Relaxed structures: Pm-3m SrTiO3(110) on Fm-3m Mg2Sn(110)

3 cells of SrTiO3(110) on 2 of Mg2Sn(110), with [1-11] along [001]; the film is strained by −0.3% and −0.3% in the plane and +0.3% along its normal. The learned potential PET-MAD placed the film on the substrate, for up to three pairs of terminations. DFT then relaxed up to 6 Å on each side of the interface, with the rest of the substrate held and the rest of the film rigid, and the same atoms of each slab alone.

The interface (40 Mg, 63 O, 20 Sn, 21 Sr and 21 Ti atoms), relaxed in r2SCAN+rVV10:
165
Lattice="0 6.7374 0 -9.5282 0 0 0 0 56" pbc="T T F"
Sn -7.144 3.37 6.975
Sn -2.38 3.37 6.975
Mg -9.525 1.825 7.26
Mg -4.761 1.825 7.26
Mg -9.525 4.908 7.261
Mg -4.761 4.908 7.261
Mg -7.146 1.732 9.444
Mg -2.381 1.732 9.444
Mg -7.143 5.004 9.441
Mg -2.379 5.004 9.441
Sn -4.766 0 9.471
Sn -0.001 0 9.471
Mg -4.764 1.684 11.867
Mg 0 1.684 11.867
Sn -7.146 3.369 11.867
Sn -2.382 3.369 11.867
Mg -4.764 5.053 11.867
Mg 0 5.053 11.867
Sn -4.764 0 14.249
Sn 0 0 14.249
Mg -7.146 1.684 14.249
Mg -2.382 1.684 14.249
Mg -7.146 5.053 14.249
Mg -2.382 5.053 14.249
Mg -4.764 1.684 16.631
Mg 0 1.684 16.631
Sn -7.146 3.369 16.631
Sn -2.382 3.369 16.631
Mg -4.764 5.053 16.631
Mg 0 5.053 16.631
Sn -4.764 0 19.013
Sn 0 0 19.013
Mg -7.146 1.684 19.013
Mg -2.382 1.684 19.013
Mg -7.146 5.053 19.013
Mg -2.382 5.053 19.013
Mg -4.764 1.684 21.395
Mg 0 1.684 21.395
Sn -7.146 3.369 21.395
Sn -2.382 3.369 21.395
Mg -4.764 5.053 21.395
Mg 0 5.053 21.395
Sn -4.764 0 23.777
Sn 0 0 23.777
Mg -7.146 1.684 23.777
Mg -2.382 1.684 23.777
Mg -7.146 5.053 23.777
Mg -2.382 5.053 23.777
Sn -2.39 3.328 26.128
Sn -7.13 3.35 26.139
Mg -0.018 4.943 26.121
Mg -0.084 1.562 26.211
Mg -4.744 5.119 26.216
Mg -4.721 1.704 26.277
Mg -7.345 1.579 28.435
Mg -2.497 5.094 28.359
Mg -6.985 5.151 28.428
Sn -0.041 6.471 28.502
Sn -4.681 0.258 28.741
Mg -0.831 2.385 29.23
O -1.871 3.974 29.828
O -8.387 2.3 29.979
O -6.611 4.363 30.163
O -1.151 1.95 31.244
Ti -5.763 5.48 31.311
O -7.28 0.04 31.406
Ti -8.835 1.105 31.383
Sr -8.824 4.446 31.398
O -4.123 4.41 31.401
Sr -5.788 2.26 31.451
Ti -2.54 3.36 31.463
Sr -2.541 6.639 31.5
O -3.426 2.127 32.614
O -0.182 6.59 32.63
O -8.228 2.235 32.739
O -1.686 4.354 32.704
O -4.895 6.68 32.682
O -6.525 4.477 32.8
Ti -4.166 1.036 34.096
O -5.767 2.168 34.079
Sr -7.29 6.68 34.127
O -2.538 6.667 34.086
Sr -0.969 2.189 34.176
Ti -7.319 3.335 34.189
Sr -4.167 4.439 34.168
O -8.892 4.454 34.162
Ti -0.926 5.585 34.166
O -8.117 2.187 35.502
O -3.343 2.202 35.45
O -6.517 4.408 35.53
O -1.753 4.444 35.484
O -4.943 6.663 35.468
O -0.165 6.71 35.463
Ti -8.902 1.069 36.898
Sr -5.726 2.192 36.898
O -0.962 2.192 36.898
Ti -2.55 3.315 36.898
Sr -8.902 4.438 36.898
O -4.138 4.438 36.898
Ti -5.726 5.561 36.898
O -7.314 6.684 36.898
Sr -2.55 6.684 36.898
O -8.108 2.192 38.282
O -3.344 2.192 38.282
O -6.52 4.438 38.282
O -1.756 4.438 38.282
O -4.932 6.684 38.282
O -0.168 6.684 38.282
Ti -4.138 1.069 39.666
O -5.726 2.192 39.666
Sr -0.962 2.192 39.666
Ti -7.314 3.315 39.666
O -8.902 4.438 39.666
Sr -4.138 4.438 39.666
Ti -0.962 5.561 39.666
Sr -7.314 6.684 39.666
O -2.55 6.684 39.666
O -8.108 2.192 41.049
O -3.344 2.192 41.049
O -6.52 4.438 41.049
O -1.756 4.438 41.049
O -4.932 6.684 41.049
O -0.168 6.684 41.049
Ti -8.902 1.069 42.433
Sr -5.726 2.192 42.433
O -0.962 2.192 42.433
Ti -2.55 3.315 42.433
Sr -8.902 4.438 42.433
O -4.138 4.438 42.433
Ti -5.726 5.561 42.433
O -7.314 6.684 42.433
Sr -2.55 6.684 42.433
O -8.108 2.192 43.816
O -3.344 2.192 43.816
O -6.52 4.438 43.816
O -1.756 4.438 43.816
O -4.932 6.684 43.816
O -0.168 6.684 43.816
Ti -4.104 1.124 45.211
O -5.736 2.179 45.203
Sr -0.945 2.219 45.164
Ti -7.28 3.369 45.211
O -8.912 4.425 45.203
Sr -4.121 4.464 45.164
Ti -0.928 5.615 45.211
Sr -7.297 6.71 45.164
O -2.56 6.671 45.203
O -8.206 2.053 46.445
O -1.854 4.298 46.445
O -5.03 6.544 46.445
O -3.442 2.055 46.696
O -6.619 4.301 46.696
O -0.266 6.547 46.696
Sr -2.509 0.009 47.936
Sr -5.685 2.255 47.936
Sr -8.861 4.501 47.936
Ti -8.744 1.292 47.997
Ti -2.392 3.538 47.997
Ti -5.568 5.784 47.997
O -1.055 2.062 48.128
O -4.231 4.308 48.128
O -7.407 6.553 48.128
O -4.76 0.196 49.026
O -7.936 2.442 49.026
O -1.584 4.688 49.026

The strained slab of Pm-3m SrTiO3(110) alone (63 O, 21 Sr and 21 Ti atoms), relaxed in r2SCAN+rVV10:
105
Lattice="0 6.7374 0 -9.5282 0 0 0 0 32" pbc="T T F"
O -4.791 0.141 6.658
O -7.967 2.387 6.658
O -1.615 4.633 6.658
O -1.076 2.026 7.571
O -4.252 4.272 7.572
O -7.429 6.517 7.57
Ti -8.777 1.242 7.691
Sr -5.711 2.208 7.71
Ti -2.425 3.488 7.692
Sr -8.888 4.454 7.71
Ti -5.601 5.734 7.692
Sr -2.535 6.7 7.71
O -3.474 2.003 8.939
O -6.651 4.249 8.939
O -0.298 6.495 8.939
O -8.238 2.003 9.248
O -1.886 4.249 9.248
O -5.063 6.495 9.248
Ti -4.12 1.093 10.444
Ti -7.297 3.339 10.444
Ti -0.945 5.585 10.444
O -5.759 2.141 10.453
Sr -0.964 2.186 10.501
O -8.935 4.386 10.453
Sr -4.14 4.432 10.501
O -2.583 6.632 10.452
Sr -7.316 6.678 10.501
O -3.336 2.198 11.784
O -6.513 4.444 11.785
O -0.161 6.69 11.785
O -8.102 2.196 11.899
O -1.75 4.442 11.899
O -4.926 6.688 11.899
Ti -8.903 1.064 13.224
Sr -5.727 2.187 13.224
O -0.963 2.187 13.224
Ti -2.551 3.31 13.224
Sr -8.903 4.433 13.224
O -4.139 4.433 13.224
Ti -5.727 5.556 13.224
O -7.315 6.679 13.224
Sr -2.551 6.679 13.224
O -8.109 2.187 14.608
O -3.345 2.187 14.608
O -6.521 4.433 14.608
O -1.757 4.433 14.608
O -4.933 6.679 14.608
O -0.169 6.679 14.608
Ti -4.139 1.064 15.991
O -5.727 2.187 15.991
Sr -0.963 2.187 15.991
Ti -7.315 3.31 15.991
O -8.903 4.433 15.991
Sr -4.139 4.433 15.991
Ti -0.963 5.556 15.991
Sr -7.315 6.679 15.991
O -2.551 6.679 15.991
O -8.109 2.187 17.375
O -3.345 2.187 17.375
O -6.521 4.433 17.375
O -1.757 4.433 17.375
O -4.933 6.679 17.375
O -0.169 6.679 17.375
Ti -8.903 1.064 18.758
Sr -5.727 2.187 18.758
O -0.963 2.187 18.758
Ti -2.551 3.31 18.758
Sr -8.903 4.433 18.758
O -4.139 4.433 18.758
Ti -5.727 5.556 18.758
O -7.315 6.679 18.758
Sr -2.551 6.679 18.758
O -8.109 2.187 20.142
O -3.345 2.187 20.142
O -6.521 4.433 20.142
O -1.757 4.433 20.142
O -4.933 6.679 20.142
O -0.169 6.679 20.142
Ti -4.105 1.118 21.537
O -5.737 2.174 21.528
Sr -0.946 2.213 21.489
Ti -7.281 3.364 21.537
O -8.913 4.42 21.528
Sr -4.122 4.459 21.489
Ti -0.929 5.61 21.537
Sr -7.298 6.705 21.489
O -2.561 6.665 21.528
O -8.206 2.047 22.77
O -1.854 4.293 22.77
O -5.03 6.539 22.77
O -3.443 2.05 23.021
O -6.619 4.296 23.021
O -0.267 6.542 23.021
Sr -2.51 0.004 24.262
Ti -8.745 1.287 24.323
Sr -5.686 2.25 24.262
Ti -2.392 3.533 24.323
Sr -8.862 4.496 24.262
Ti -5.569 5.779 24.323
O -1.056 2.056 24.453
O -4.232 4.302 24.453
O -7.408 6.548 24.453
O -4.76 0.191 25.352
O -7.936 2.437 25.352
O -1.584 4.682 25.352
